Relaxed structures from a DFT study of interstitial H near the interface of Si3N4 on the polar faces of Al0.25Ga0.75N

They can include metastable forms and reference structures, such as a clean host or a free molecule. Learned potentials proposed many of the starting structures, and made any amorphous part.

A periodic cell (Al20Ga55H22N146Si50, charge -1), relaxed in r2SCAN:
293
Lattice="11.4786 0 0 -0.4415 11.4701 0 -0.3003 -0.2072 23.7841" pbc="T T T"
H 7.254 10.332 0.008
N 10.193 1.201 0.465
N 0.038 6.631 0.53
N 9.17 4.406 0.672
N 6.987 1.98 0.772
N 3.829 2.717 0.826
N 0.746 3.522 0.829
N 6.086 5.026 0.759
N 2.122 8.9 0.819
N 10.557 9.683 0.801
N 4.302 11.081 0.769
N 1.633 0.421 0.926
N 3.1 5.805 0.921
N 8.296 7.371 0.905
N 5.238 8.042 0.891
N 7.462 10.426 0.992
Ga 8.735 2.498 1.246
Al 0.4 1.68 1.347
Ga 10.134 7.859 1.319
Al 9.243 10.969 1.303
Ga 6.533 0.281 1.428
Ga 3.356 0.895 1.429
Ga 5.686 3.188 1.395
Ga 2.576 4.1 1.448
Ga 10.947 4.871 1.393
Ga 7.831 5.571 1.437
Al 4.759 6.27 1.439
Ga 1.791 7.05 1.361
Al 0.836 10.191 1.395
Ga 6.979 8.636 1.53
Ga 3.897 9.331 1.484
N 8.786 2.514 3.248
N 9.222 10.94 3.215
N 0.35 1.761 3.254
N 5.66 3.321 3.348
N 10.959 4.845 3.298
N 1.734 7.112 3.348
N 10.095 7.842 3.27
N 0.859 10.08 3.3
N 6.525 0.207 3.369
N 3.494 0.957 3.366
N 2.572 4.057 3.39
N 7.82 5.542 3.353
N 4.822 6.331 3.356
N 6.938 8.618 3.433
N 3.894 9.322 3.403
Ga 1.683 0.456 3.9
Ga 10.095 1.238 3.943
Ga 6.994 2.014 3.938
Al 3.039 5.83 3.917
Ga 10.543 9.651 3.914
Ga 3.899 2.756 3.984
Ga 0.8 3.521 3.964
Ga 9.199 4.287 3.953
Al 6.082 5.058 3.969
Ga -0.036 6.61 3.976
Ga 8.319 7.342 3.958
Al 5.209 8.082 4.01
Al 2.133 8.857 3.981
Ga 7.456 10.434 3.972
Ga 4.34 11.142 4.035
N 6.101 5.043 5.85
N 3 5.843 5.83
N 1.698 0.491 5.85
N 10.097 1.221 5.892
N 6.987 1.956 5.902
N 3.896 2.756 5.92
N 0.771 3.554 5.914
N 9.252 4.3 5.898
N -0.033 6.559 5.911
N 8.309 7.354 5.877
N 5.179 8.134 5.886
N 2.16 8.853 5.869
N 10.536 9.649 5.851
N 7.427 10.454 5.919
N 4.366 11.127 5.983
Al 6.549 0.207 6.538
Ga 8.766 2.495 6.52
Ga 5.669 3.261 6.535
Ga 2.567 4.057 6.523
Al 10.982 4.817 6.533
Ga 7.869 5.557 6.496
Ga 4.769 6.323 6.519
Al 1.718 7.096 6.478
Ga 10.092 7.864 6.495
Ga 6.967 8.642 6.506
Al 3.873 9.362 6.542
Ga 0.838 10.171 6.509
Ga 3.452 0.969 6.561
Ga 0.385 1.745 6.557
Ga 9.226 10.901 6.566
N 1.742 7.069 8.345
N 6.545 0.206 8.438
N 10.992 4.815 8.424
N 7.815 5.535 8.428
N 10.023 7.867 8.391
N 6.922 8.626 8.447
N 3.885 9.322 8.426
N 0.887 10.307 8.418
N 3.445 1.024 8.519
N 0.417 1.73 8.525
N 8.766 2.492 8.458
N 5.637 3.284 8.491
N 2.615 4.007 8.481
N 4.829 6.316 8.475
N 9.252 10.877 8.513
Ga 9.21 4.313 9.028
Ga 8.291 7.351 9.001
Al 5.196 8.101 9.033
Al 1.731 0.491 9.145
Ga 10.1 1.209 9.113
Ga 6.986 1.991 9.089
Al 3.905 2.766 9.101
Ga 0.832 3.543 9.129
Al 6.105 5.032 9.05
Ga 3.016 5.821 9.081
Ga -0.044 6.684 9.054
Ga 2.032 8.861 9.148
Ga 7.456 10.398 9.086
Ga 4.301 11.119 9.059
Ga 10.678 9.6 9.211
H 0.337 8.492 9.807
N 6.13 5.008 10.945
N 8.356 7.385 10.919
N 5.221 8.091 10.925
N 3.906 2.772 11.004
N 9.186 4.306 10.956
N 2.965 5.844 11.036
N -0.025 6.59 10.991
N 4.271 11.059 11.005
N 1.7 0.457 11.088
N 10.068 1.304 11.059
N 7.038 1.982 11.065
N 0.822 3.484 11.134
N 2.224 8.816 11.141
N 7.432 10.415 11.051
N 10.535 9.8 11.305
Ga 10.962 4.841 11.539
Ga 6.47 0.167 11.582
Al 0.356 1.698 11.648
Al 8.784 2.577 11.579
Ga 5.674 3.237 11.625
Ga 7.868 5.626 11.577
Ga 4.781 6.279 11.552
Ga 10.121 7.915 11.606
Ga 6.997 8.597 11.561
Al 3.95 9.278 11.623
Ga 3.485 0.972 11.696
Al 1.666 7.075 11.681
Ga 2.599 4.062 11.775
Ga 9.129 11.037 11.778
Ga 0.94 10.111 11.872
H 0.238 1.513 13.23
H 3.789 1.15 13.293
N 6.086 -0.005 13.416
N 8.926 2.94 13.394
N 10.784 5.184 13.473
N 8.066 5.765 13.502
N 5 6.11 13.456
N 9.992 7.801 13.507
N 6.981 8.278 13.456
N 1.395 7.143 13.563
N 4.068 8.692 13.58
N 5.567 3.146 13.722
N 2.944 4.271 13.659
N 9.001 0.008 13.826
N 1.584 9.83 13.837
H 6.539 3.388 13.947
H -0.028 4.516 13.889
Si 9.137 4.56 13.94
Si 8.396 7.409 14.006
Si 5.49 7.615 14.045
H 4.269 9.624 13.978
Si -0.215 6.828 14.118
Si 4.548 4.655 14.205
H 0.436 2.641 14.299
Si 2.384 8.341 14.319
Si 5.564 1.333 14.421
H 9.302 10.975 14.36
Si 6.938 11.188 14.49
Si 8.812 1.721 14.576
N 0.546 3.371 15.018
N 7.225 1.388 15.146
Si 2.166 3.891 15.119
Si 0.89 10.596 15.119
N 1.512 0.8 15.384
N 10.663 10.64 15.542
N 9.187 4.313 15.613
N 3.362 2.729 15.71
N 8.461 7.854 15.719
N 4.639 0.449 15.77
N 10.075 1.831 15.78
N 5.687 7.645 15.762
N 6.576 10.173 15.791
N 4.702 4.83 15.942
N -0.387 6.785 15.877
Si 10.604 3.45 16.031
N 2.801 8.039 16.018
Si -0.115 0.803 16.135
Si 3.011 1.169 16.145
H 9.037 5.112 16.213
N 1.943 5.244 16.251
Si 7.031 8.585 16.294
Si 9.802 7.581 16.75
Si 4.532 3.339 16.834
Si 4.368 7.923 16.751
N 1.28 10.024 16.767
Si 5.256 10.858 16.776
H 6.406 2.05 16.909
Si 0.494 5.746 17.006
Si 3.439 5.389 17.051
Si -0.372 10.197 17.16
N 4.241 9.569 17.396
N 11.065 4.204 17.472
Si 2.504 9.158 17.454
N 5.691 2.358 17.576
H 6.806 6.043 17.692
N 2.586 1.346 17.795
N 10.296 8.912 17.8
N -0.155 0.315 17.867
N 9.394 6.433 17.946
N 6.851 0.117 18.031
N 4.052 6.694 17.955
N 7.081 8.763 18.01
N 3.49 4 18.054
H 2.019 0.615 18.195
N 0.603 6.739 18.448
H 8.749 2.132 18.483
Si 7.923 5.989 18.648
Si 7.367 10.356 18.734
Si 2.662 2.731 18.79
Si 10.054 3.882 18.908
Si 5.915 1.274 19.003
N 9.631 2.201 18.986
N 8.347 4.425 19.194
Si 10.563 6.508 19.227
N 2.103 8.842 19.195
Si 10.353 0.681 19.28
N 8.971 10.666 19.367
Si 10.105 9.292 19.5
Si 6.496 8.122 19.572
Si 4.269 6.274 19.674
N 4.973 -0.061 19.808
N 1.285 3.024 19.817
Si 1.601 7.262 19.797
N 10.92 4.973 19.935
N 3.794 2.306 19.986
N 5.421 4.902 20.015
N 2.561 5.854 20.132
N 7.493 6.859 20.102
N 4.889 7.92 20.127
N 6.39 2.475 20.226
N 9.898 7.766 20.175
N 6.633 9.752 20.172
Si 7.103 4.042 20.291
N 2.135 0.315 20.366
Si 1.713 10.059 20.436
Si 1.117 4.649 20.467
N -0.033 9.884 20.458
Si 3.768 0.743 20.648
Si 4.886 3.37 20.607
Si 4.777 9.737 20.655
Si 1.12 1.594 20.906
N 10.981 0.932 20.998
H -0.392 10.701 20.97
Si 8.69 7.37 21.322
N 0.703 7.366 21.417
H 0.163 8.231 21.376
N 3.135 9.876 21.53
Si 7.257 10.093 21.769
N 8.361 0.283 22.011
N 7.343 4.318 22.029
N 0.769 4.827 22.179
N 9.541 6.026 22.213
N 8.203 8.746 22.171
N 4.068 0.943 22.326
N 4.503 3.648 22.263
N 5.527 10.149 22.258
H 7.56 0.822 22.363
Si 9.801 1.256 22.374
N 1.663 2.297 22.389
N 10.103 3.035 22.37
H 5.471 6.139 22.386
Si -0.167 6.24 22.5
Si 8.952 4.402 22.685
Si 5.76 4.749 22.793
Si 4.047 10.83 22.808
Si 3.418 2.414 22.892
Si 0.365 3.349 22.892
H 1.901 8.671 23.582
H 10.201 9.453 23.561
H 7.935 7.321 23.679
H 4.965 7.893 23.655

A periodic cell (Al20Ga55H22N146Si50, charge -1), relaxed in r2SCAN:
293
Lattice="11.4786 0 0 -0.4415 11.4701 0 -0.3003 -0.2072 23.7841" pbc="T T T"
H 7.265 10.322 0.01
N 10.199 1.204 0.466
N 0.045 6.637 0.536
N 9.174 4.414 0.673
N 6.989 1.985 0.763
N 3.829 2.72 0.83
N 0.749 3.527 0.832
N 6.09 5.034 0.761
N 2.128 8.902 0.837
N 10.566 9.685 0.808
N 4.303 11.083 0.773
N 1.636 0.418 0.925
N 3.102 5.812 0.921
N 8.304 7.38 0.91
N 5.243 8.048 0.9
N 7.468 10.429 0.993
Ga 8.738 2.503 1.238
Al 0.409 1.682 1.347
Ga 10.143 7.863 1.328
Al 9.25 10.969 1.304
Ga 6.537 0.285 1.419
Ga 3.357 0.896 1.433
Ga 5.689 3.192 1.391
Ga 10.952 4.877 1.397
Ga 7.835 5.581 1.438
Al 4.76 6.276 1.444
Ga 1.795 7.052 1.377
Al 0.842 10.192 1.408
Ga 2.579 4.109 1.452
Ga 6.984 8.64 1.538
Ga 3.903 9.335 1.498
N 8.793 2.518 3.235
N 9.229 10.936 3.216
N 0.367 1.759 3.257
N 5.66 3.325 3.34
N 10.967 4.851 3.301
N 10.11 7.846 3.281
N 0.865 10.079 3.315
N 6.528 0.211 3.359
N 3.492 0.953 3.372
N 2.572 4.067 3.393
N 7.826 5.556 3.353
N 4.822 6.335 3.359
N 1.74 7.115 3.369
N 6.945 8.622 3.441
N 3.9 9.324 3.42
Ga 1.687 0.448 3.923
Ga 10.105 1.24 3.925
Ga 6.997 2.019 3.927
Ga 9.203 4.292 3.942
Al 3.046 5.833 3.938
Ga 10.551 9.653 3.928
Ga 3.895 2.757 3.973
Ga 0.803 3.523 3.968
Al 6.087 5.063 3.964
Ga -0.03 6.61 3.996
Ga 8.335 7.355 3.966
Al 5.218 8.079 4.02
Al 2.14 8.859 4
Ga 7.455 10.442 3.972
Ga 4.349 11.149 4.04
N 6.11 5.047 5.836
N 1.697 0.458 5.887
N 10.113 1.218 5.862
N 6.989 1.967 5.88
N 3.874 2.748 5.899
N 0.768 3.548 5.917
N 9.253 4.306 5.877
N 3.008 5.845 5.856
N -0.026 6.557 5.943
N 8.344 7.385 5.887
N 5.197 8.127 5.896
N 2.171 8.853 5.899
N 10.544 9.654 5.875
N 7.423 10.469 5.918
N 4.378 11.134 5.987
Ga 8.776 2.494 6.486
Ga 5.65 3.261 6.51
Ga 2.565 4.051 6.529
Al 10.969 4.8 6.54
Ga 7.878 5.578 6.475
Al 1.728 7.093 6.503
Ga 10.118 7.877 6.534
Ga 6.981 8.654 6.511
Al 3.904 9.366 6.534
Ga 9.216 10.919 6.542
Al 6.555 0.237 6.554
Ga 3.456 0.967 6.566
Ga 0.387 1.738 6.559
Ga 4.794 6.308 6.552
Ga 0.837 10.146 6.554
N 8.83 2.452 8.388
N 5.527 3.264 8.417
N 10.961 4.787 8.431
N 7.854 5.641 8.375
N 1.735 7.092 8.389
N 3.936 9.329 8.421
N 6.55 0.264 8.451
N 3.416 0.989 8.524
N 0.437 1.694 8.527
N 2.583 4.01 8.486
N 4.867 6.286 8.502
N 10.125 7.92 8.472
N 6.947 8.654 8.451
N 0.856 10.19 8.525
N 9.224 10.902 8.491
Ga -0.041 6.588 9.029
Ga 8.324 7.389 9.006
Al 5.237 8.073 9.036
Ga 10.107 1.225 9.096
Ga 7.008 2.136 9.124
Al 3.87 2.753 9.089
Ga 0.815 3.527 9.131
Ga 9.1 4.287 9.056
Al 6.211 4.926 9.098
Ga 3.05 5.807 9.092
Ga 2.165 8.854 9.113
Ga 7.421 10.442 9.084
Ga 4.335 11.15 9.064
Al 1.725 0.45 9.172
Ga 10.568 9.69 9.188
H 7.406 3.773 9.688
N 8.343 7.383 10.924
N 5.208 8.101 10.926
N 10.069 1.303 11.05
N 3.903 2.77 11
N 9.234 4.332 10.996
N 6.083 5.043 11.009
N 2.953 5.849 11.044
N -0.014 6.657 10.955
N 4.259 11.055 11.009
N 1.692 0.461 11.105
N 7.03 1.943 11.129
N 0.823 3.498 11.139
N 2.181 8.814 11.086
N 7.433 10.408 11.05
N 10.561 9.76 11.212
Ga 10.984 4.879 11.537
Ga 6.463 0.157 11.604
Al 8.779 2.59 11.584
Ga 5.679 3.238 11.635
Ga 7.855 5.616 11.585
Ga 4.76 6.295 11.576
Ga 10.095 7.904 11.601
Ga 6.985 8.596 11.563
Al 3.929 9.279 11.605
Ga 3.487 0.98 11.702
Al 0.349 1.716 11.654
Al 1.668 7.08 11.676
Ga 9.129 11.034 11.742
Ga 2.607 4.061 11.777
Ga 0.943 10.124 11.865
H 0.225 1.514 13.234
H 3.78 1.148 13.297
N 6.071 -0.028 13.438
N 8.951 2.95 13.398
N 10.803 5.217 13.471
N 8.076 5.78 13.509
N 4.973 6.132 13.484
N 9.991 7.829 13.501
N 6.976 8.289 13.459
N 1.396 7.164 13.555
N 4.056 8.71 13.566
N 5.562 3.147 13.742
N 2.945 4.273 13.662
N 9.01 0.003 13.809
N 1.574 9.842 13.823
H -0.007 4.553 13.889
Si 9.153 4.574 13.934
H 4.264 9.651 13.943
H 6.536 3.389 13.96
Si 8.393 7.421 14.008
Si -0.213 6.854 14.119
Si 5.483 7.632 14.052
Si 4.548 4.662 14.216
H 0.435 2.654 14.295
Si 2.386 8.356 14.317
Si 5.573 1.333 14.428
H 9.309 10.973 14.351
Si 6.945 11.185 14.488
Si 8.824 1.724 14.566
N 0.545 3.384 15.014
N 7.239 1.387 15.134
Si 2.166 3.898 15.121
Si 0.89 10.61 15.114
N 1.515 0.811 15.385
N 10.664 10.651 15.541
N 9.199 4.33 15.607
N 3.359 2.74 15.72
N 8.464 7.867 15.72
N 4.644 0.462 15.78
N 10.078 1.838 15.782
N 5.688 7.664 15.767
N 6.589 10.184 15.803
N -0.383 6.805 15.877
Si 10.606 3.46 16.029
N 4.703 4.838 15.953
N 2.804 8.054 16.014
Si -0.112 0.814 16.138
Si 3.014 1.179 16.151
H 9.049 5.13 16.207
N 1.944 5.255 16.251
Si 7.035 8.596 16.301
Si 4.532 3.348 16.841
Si 9.804 7.594 16.753
Si 4.368 7.934 16.755
N 1.282 10.032 16.759
Si 5.261 10.868 16.781
H 6.409 2.063 16.916
Si 0.495 5.758 17.006
Si 3.438 5.398 17.055
Si -0.369 10.206 17.159
N 4.243 9.579 17.4
N 11.067 4.214 17.471
Si 2.506 9.17 17.455
N 5.692 2.369 17.582
H 6.807 6.053 17.695
N 2.587 1.354 17.8
N 10.299 8.923 17.803
N -0.151 0.322 17.869
N 9.396 6.443 17.946
N 6.853 0.127 18.037
N 4.048 6.705 17.957
N 7.085 8.771 18.016
N 3.488 4.01 18.061
H 2.022 0.622 18.202
N 0.604 6.749 18.448
H 8.753 2.14 18.481
Si 7.925 5.998 18.649
Si 7.369 10.364 18.738
Si 2.662 2.739 18.795
Si 10.057 3.891 18.908
Si 5.917 1.283 19.009
N 9.635 2.21 18.985
N 8.349 4.433 19.195
Si 10.565 6.517 19.228
N 2.103 8.853 19.195
Si 10.356 0.69 19.281
N 8.974 10.676 19.369
Si 10.108 9.302 19.503
Si 6.499 8.13 19.576
Si 4.269 6.283 19.676
N 4.975 -0.053 19.812
N 1.285 3.032 19.822
Si 1.602 7.272 19.798
N 10.922 4.982 19.936
N 3.796 2.314 19.991
N 5.421 4.91 20.018
N 2.561 5.864 20.135
N 7.496 6.866 20.105
N 4.891 7.928 20.13
N 6.392 2.485 20.231
N 9.9 7.776 20.176
N 6.634 9.76 20.176
Si 7.105 4.051 20.294
N 2.137 0.323 20.369
Si 1.714 10.068 20.439
Si 1.118 4.658 20.47
N -0.031 9.893 20.462
Si 4.888 3.379 20.611
Si 3.769 0.75 20.652
Si 4.779 9.745 20.658
Si 1.122 1.601 20.909
N 10.983 0.94 20.999
H -0.39 10.709 20.974
Si 8.693 7.379 21.325
N 0.705 7.374 21.42
H 0.164 8.239 21.379
N 3.135 9.883 21.532
Si 7.258 10.102 21.773
N 8.362 0.291 22.014
N 7.346 4.328 22.031
N 0.771 4.834 22.182
N 9.545 6.036 22.217
N 8.205 8.755 22.174
N 4.069 0.948 22.331
N 4.505 3.655 22.268
N 5.527 10.155 22.262
H 7.562 0.831 22.366
Si 9.804 1.262 22.376
N 1.665 2.303 22.392
N 10.105 3.042 22.373
H 5.471 6.148 22.388
Si -0.162 6.248 22.505
Si 8.956 4.411 22.687
Si 5.762 4.758 22.795
Si 4.046 10.833 22.812
Si 3.42 2.42 22.897
Si 0.367 3.356 22.896
H 1.906 8.672 23.6
H 10.218 9.455 23.568
H 7.947 7.336 23.684
H 4.969 7.903 23.664

A periodic cell (Al20Ga55H22N146Si50, net moment 1 μB), relaxed in r2SCAN:
293
Lattice="11.4786 0 0 -0.4415 11.4701 0 -0.3003 -0.2072 23.7841" pbc="T T T"
H 7.262 10.322 0.013
N 10.193 1.2 0.469
N 0.039 6.63 0.535
N 9.171 4.407 0.676
N 6.987 1.98 0.776
N 3.829 2.715 0.83
N 0.746 3.521 0.833
N 6.086 5.026 0.763
N 2.122 8.898 0.83
N 10.559 9.681 0.81
N 4.301 11.08 0.773
N 1.632 0.417 0.937
N 3.099 5.805 0.936
N 8.299 7.37 0.911
N 5.24 8.042 0.9
N 7.463 10.423 0.997
Ga 8.738 2.497 1.238
Al 0.401 1.679 1.347
Ga 10.136 7.857 1.322
Al 9.245 10.968 1.303
Ga 6.533 0.279 1.42
Ga 3.356 0.894 1.43
Ga 5.685 3.188 1.392
Ga 2.575 4.097 1.45
Ga 10.948 4.871 1.394
Ga 7.832 5.571 1.439
Al 4.76 6.269 1.442
Ga 1.789 7.049 1.365
Al 0.836 10.188 1.402
Ga 6.982 8.633 1.533
Ga 3.898 9.33 1.486
N 8.787 2.514 3.247
N 9.223 10.938 3.221
N 0.353 1.755 3.262
N 10.961 4.844 3.304
N 10.098 7.841 3.281
N 0.858 10.076 3.312
N 6.524 0.206 3.366
N 3.489 0.955 3.375
N 5.659 3.32 3.35
N 2.572 4.055 3.397
N 7.821 5.545 3.36
N 4.822 6.329 3.363
N 1.733 7.111 3.361
N 6.943 8.614 3.441
N 3.894 9.32 3.411
Ga 1.681 0.447 3.906
Ga 10.094 1.24 3.936
Ga 6.994 2.013 3.927
Ga 9.198 4.285 3.945
Al 3.039 5.828 3.916
Ga 10.543 9.649 3.917
Ga 3.899 2.754 3.981
Ga 0.801 3.517 3.959
Al 6.083 5.056 3.967
Ga -0.036 6.608 3.98
Ga 8.326 7.341 3.964
Al 5.212 8.078 4.006
Al 2.134 8.855 3.985
Ga 7.453 10.434 3.962
Ga 4.341 11.143 4.027
N 2.997 5.841 5.84
N 1.693 0.467 5.876
N 10.095 1.224 5.889
N 6.985 1.956 5.897
N 3.893 2.751 5.923
N 0.772 3.544 5.914
N 9.249 4.298 5.895
N 6.103 5.042 5.852
N -0.033 6.556 5.93
N 8.326 7.357 5.898
N 5.187 8.129 5.886
N 2.162 8.851 5.885
N 10.533 9.65 5.867
N 7.421 10.454 5.915
N 4.367 11.128 5.98
Al 6.546 0.211 6.527
Ga 8.759 2.497 6.509
Ga 5.667 3.258 6.529
Ga 2.567 4.051 6.517
Al 10.979 4.801 6.516
Ga 7.87 5.555 6.491
Ga 4.771 6.319 6.513
Al 1.719 7.093 6.479
Ga 10.105 7.869 6.51
Ga 6.973 8.642 6.499
Al 3.889 9.364 6.519
Ga 0.831 10.15 6.525
Ga 9.211 10.912 6.539
Ga 3.451 0.964 6.556
Ga 0.383 1.738 6.552
N 6.538 0.212 8.431
N 10.988 4.789 8.413
N 7.822 5.547 8.427
N 1.73 7.086 8.366
N 10.079 7.895 8.442
N 6.938 8.625 8.444
N 3.917 9.328 8.41
N 3.426 1.005 8.52
N 0.415 1.705 8.524
N 8.757 2.497 8.451
N 5.63 3.283 8.488
N 2.61 4.005 8.48
N 4.826 6.314 8.473
N 0.857 10.224 8.483
N 9.218 10.905 8.494
Ga 9.197 4.308 9.025
Al 6.104 5.03 9.047
Ga -0.046 6.603 9.018
Ga 8.303 7.354 9.008
Al 5.217 8.09 9.028
Ga 10.088 1.23 9.108
Ga 6.979 1.996 9.088
Al 3.899 2.758 9.099
Ga 0.839 3.518 9.128
Ga 3.02 5.812 9.085
Ga 2.143 8.86 9.105
Ga 7.43 10.405 9.082
Ga 4.308 11.133 9.061
Al 1.72 0.465 9.161
Ga 10.575 9.678 9.183
H 0.354 8.463 9.982
N 9.188 4.31 10.95
N 6.126 5.002 10.942
N 8.343 7.381 10.919
N 5.213 8.087 10.916
N 3.901 2.765 10.999
N 2.964 5.839 11.035
N -0.022 6.623 10.96
N 7.426 10.412 11.045
N 4.263 11.052 11.002
N 1.687 0.451 11.089
N 10.064 1.299 11.053
N 7.036 1.981 11.061
N 0.817 3.489 11.13
N 2.196 8.808 11.1
N 10.542 9.771 11.244
Ga 10.961 4.848 11.532
Ga 6.463 0.169 11.588
Al 8.781 2.579 11.578
Ga 5.667 3.23 11.628
Ga 7.859 5.62 11.581
Ga 4.782 6.273 11.555
Ga 10.091 7.902 11.612
Ga 6.984 8.596 11.562
Al 3.942 9.273 11.614
Ga 3.475 0.969 11.706
Al 0.349 1.701 11.651
Al 1.674 7.064 11.685
Ga 2.602 4.055 11.781
Ga 9.118 11.036 11.769
Ga 0.944 10.122 11.884
H 0.226 1.503 13.229
H 3.719 1.124 13.286
N 6.088 0.008 13.42
N 8.936 2.944 13.386
N 10.789 5.197 13.456
N 8.069 5.769 13.498
N 5.002 6.111 13.453
N 9.988 7.813 13.502
N 6.977 8.281 13.45
N 1.391 7.15 13.553
N 4.058 8.695 13.562
N 5.57 3.143 13.724
N 2.947 4.275 13.656
N 9.014 0 13.808
N 1.573 9.832 13.822
H 6.543 3.393 13.941
H -0.022 4.53 13.877
Si 9.141 4.564 13.937
Si 8.39 7.413 14.009
Si 5.486 7.618 14.044
H 4.26 9.628 13.961
Si -0.217 6.837 14.12
Si 4.55 4.657 14.21
H 0.439 2.646 14.296
Si 2.381 8.343 14.319
Si 5.595 1.343 14.445
H 9.314 10.973 14.356
Si 6.949 11.185 14.486
Si 8.83 1.722 14.569
N 0.546 3.386 15.004
N 7.25 1.386 15.146
Si 2.168 3.897 15.119
Si 0.89 10.603 15.114
N 1.518 0.805 15.378
N 10.663 10.646 15.534
N 9.196 4.319 15.605
N 3.365 2.737 15.706
N 8.459 7.855 15.716
N 4.651 0.462 15.769
N 10.088 1.835 15.771
N 5.684 7.653 15.757
N 6.582 10.176 15.789
N 4.704 4.836 15.943
N -0.388 6.79 15.871
Si 10.611 3.456 16.028
N 2.802 8.045 16.009
Si -0.108 0.807 16.137
Si 3.017 1.177 16.143
H 9.037 5.112 16.211
N 1.945 5.252 16.245
Si 7.03 8.588 16.297
Si 4.366 7.928 16.75
Si 4.534 3.345 16.837
Si 9.8 7.583 16.751
N 1.278 10.022 16.754
Si 5.262 10.863 16.779
H 6.42 2.066 16.924
Si 0.495 5.75 17.006
Si 3.438 5.394 17.052
Si -0.373 10.197 17.155
N 4.239 9.575 17.387
N 11.069 4.207 17.469
Si 2.503 9.164 17.454
N 5.693 2.366 17.58
H 6.806 6.044 17.692
N 2.588 1.351 17.791
N 10.294 8.915 17.796
N -0.152 0.315 17.863
N 9.394 6.432 17.943
N 6.849 0.121 18.032
N 4.05 6.7 17.953
N 7.078 8.766 18.009
N 3.488 4.004 18.053
H 2.028 0.616 18.195
N 0.602 6.744 18.443
H 8.743 2.136 18.498
Si 7.923 5.99 18.648
Si 7.367 10.359 18.736
Si 2.664 2.733 18.792
Si 10.056 3.884 18.908
Si 5.913 1.277 19.009
N 9.636 2.204 18.98
N 8.35 4.426 19.195
Si 10.563 6.51 19.226
N 2.102 8.847 19.191
Si 10.355 0.683 19.278
N 8.973 10.669 19.363
Si 10.105 9.294 19.499
Si 6.496 8.124 19.573
Si 4.269 6.277 19.675
N 4.973 -0.062 19.809
N 1.289 3.026 19.82
Si 1.601 7.266 19.796
N 10.923 4.976 19.933
N 3.802 2.305 19.982
N 5.42 4.904 20.017
N 2.56 5.858 20.13
N 7.494 6.861 20.102
N 4.888 7.923 20.126
N 6.393 2.477 20.23
N 9.897 7.768 20.173
N 6.634 9.753 20.174
Si 7.105 4.044 20.293
N 2.136 0.318 20.364
Si 1.713 10.063 20.436
Si 1.119 4.652 20.468
N -0.033 9.887 20.454
Si 3.769 0.743 20.649
Si 4.888 3.372 20.61
Si 4.777 9.737 20.657
Si 1.121 1.595 20.907
N 10.981 0.935 20.997
H -0.393 10.702 20.969
Si 8.69 7.372 21.323
N 0.702 7.368 21.416
H 0.161 8.233 21.375
N 3.133 9.877 21.53
Si 7.257 10.094 21.771
N 8.362 0.283 22.012
N 7.343 4.321 22.032
N 0.77 4.829 22.182
N 9.543 6.029 22.215
N 8.203 8.747 22.175
H 7.558 0.827 22.35
N 4.067 0.943 22.328
N 4.503 3.649 22.266
N 5.526 10.148 22.261
Si 9.801 1.257 22.371
N 1.662 2.296 22.393
N 10.103 3.036 22.375
H 5.469 6.143 22.391
Si -0.166 6.241 22.5
Si 8.953 4.404 22.686
Si 5.76 4.752 22.794
Si 4.045 10.829 22.808
Si 3.418 2.414 22.894
Si 0.365 3.349 22.894
H 1.899 8.67 23.592
H 10.205 9.45 23.57
H 7.941 7.321 23.684
H 4.968 7.893 23.663
